Relaxed structures: Si0.46875Ge0.40625Sn0.125/Ge on Si0.28125Ge0.71875(001)

Each layer is strained to the substrate's lattice, and an alloy is one quasirandom cell.

Bulk Si0.46875Ge0.40625Sn0.125, strained in its (001) plane (13 Ge, 15 Si and 4 Sn atoms), relaxed in r2SCAN+rVV10:
32
Lattice="7.904 0 0 0 7.904 0 0 0 11.3955" pbc="T T T"
Si 7.811 3.953 0.554
Si 0.001 0.016 0.672
Si 4.059 3.809 0.658
Ge 3.929 0.128 0.782
Si 5.982 0.118 2.032
Si 5.97 3.814 1.989
Si 1.902 0.054 2.12
Sn 1.949 3.924 2.084
Sn 6.012 5.909 3.407
Ge 5.993 1.972 3.545
Ge 1.878 6.052 3.533
Ge 1.929 1.878 3.661
Ge 3.978 1.946 5.014
Si 7.891 1.982 5.028
Ge 0.042 5.926 5.096
Sn 3.898 5.962 5.07
Si 0.01 3.899 6.401
Ge 7.894 0.063 6.469
Ge 3.944 3.862 6.52
Ge 3.964 0.095 6.603
Si 1.939 0.018 7.893
Si 5.968 0.032 7.898
Ge 1.91 3.924 7.867
Ge 5.994 3.916 7.87
Si 1.848 5.945 9.203
Si 6.051 5.965 9.177
Ge 1.98 1.95 9.302
Si 5.933 1.934 9.279
Si 3.982 1.964 10.64
Sn 3.968 5.928 10.644
Ge 7.879 1.954 10.662
Si 7.881 5.96 10.656

A superlattice of the two layers (67 Ge, 22 Si and 7 Sn atoms), relaxed in r2SCAN:
96
Lattice="7.904 0 0 0 7.904 0 0 0 34.1874" pbc="T T T"
Si 4.049 3.923 0.638
Si 7.812 3.901 0.598
Si 0.011 0.059 0.704
Ge 3.926 0.029 0.761
Si 5.974 0.122 2.026
Si 5.949 3.815 1.988
Si 1.913 0.041 2.13
Sn 1.961 3.937 2.098
Sn 6.027 5.912 3.398
Ge 5.956 1.973 3.539
Ge 1.858 6.054 3.551
Ge 1.952 1.878 3.652
Ge 3.972 1.945 5.03
Si 7.887 1.984 4.993
Ge 0.031 5.928 5.109
Sn 3.904 5.964 5.051
Si 0.006 3.891 6.384
Ge 7.889 0.075 6.455
Ge 3.944 3.87 6.51
Ge 3.964 0.087 6.597
Ge 1.906 3.926 7.846
Si 1.936 0.019 7.875
Si 5.968 0.035 7.885
Ge 5.994 3.915 7.853
Si 1.844 5.946 9.178
Si 6.053 5.966 9.154
Si 5.931 1.937 9.259
Ge 1.979 1.951 9.276
Si 3.981 1.968 10.61
Ge 7.879 1.953 10.636
Sn 3.965 5.926 10.614
Si 7.881 5.961 10.627
Si 7.812 3.957 11.914
Si 0 0.012 12.036
Si 4.058 3.808 12.023
Ge 3.931 0.131 12.137
Si 5.974 3.817 13.342
Si 5.979 0.113 13.388
Sn 1.945 3.924 13.443
Si 1.906 0.055 13.469
Sn 5.993 5.906 14.765
Ge 6.002 1.973 14.888
Ge 1.889 6.058 14.879
Ge 1.92 1.874 15.011
Ge 3.983 1.949 16.333
Si 7.887 1.96 16.386
Ge 0.046 5.946 16.418
Sn 3.888 5.95 16.445
Ge 7.888 0.04 17.815
Ge 0.022 3.914 17.78
Ge 3.973 0.117 17.92
Ge 3.935 3.832 17.868
Ge 5.95 3.927 19.231
Ge 1.954 0.047 19.267
Ge 5.956 0.024 19.296
Ge 1.957 3.899 19.271
Ge 1.976 5.926 20.64
Ge 1.947 1.972 20.739
Ge 5.959 1.991 20.712
Ge 5.933 5.912 20.658
Ge 3.96 1.979 22.106
Ge 0.006 5.922 22.085
Ge 3.951 5.922 22.078
Ge 7.898 1.981 22.162
Ge 0.002 3.969 23.545
Ge 3.954 3.957 23.52
Ge 3.958 7.897 23.514
Ge 7.902 7.886 23.536
Ge 1.984 3.957 24.947
Ge 1.984 7.897 24.945
Ge 5.924 3.959 24.953
Ge 5.924 7.895 24.951
Ge 1.98 1.978 26.363
Ge 5.928 1.974 26.372
Ge 1.982 5.925 26.369
Ge 5.925 5.927 26.376
Ge 0.007 1.977 27.793
Ge 3.948 1.98 27.798
Ge 0.003 5.925 27.785
Ge 3.952 5.923 27.79
Ge 3.956 3.961 29.224
Ge 7.901 3.958 29.218
Ge 0.013 7.896 29.208
Ge 3.942 7.895 29.203
Ge 1.975 3.97 30.64
Ge 1.982 7.883 30.647
Ge 5.926 7.898 30.6
Ge 5.93 3.959 30.655
Ge 5.922 1.946 32.032
Ge 1.984 1.978 32.024
Ge 1.974 5.923 32.11
Ge 5.933 5.96 32.059
Ge 0.008 1.954 33.426
Ge 3.945 1.975 33.456
Ge 3.979 5.928 33.517
Ge 7.88 5.954 33.53
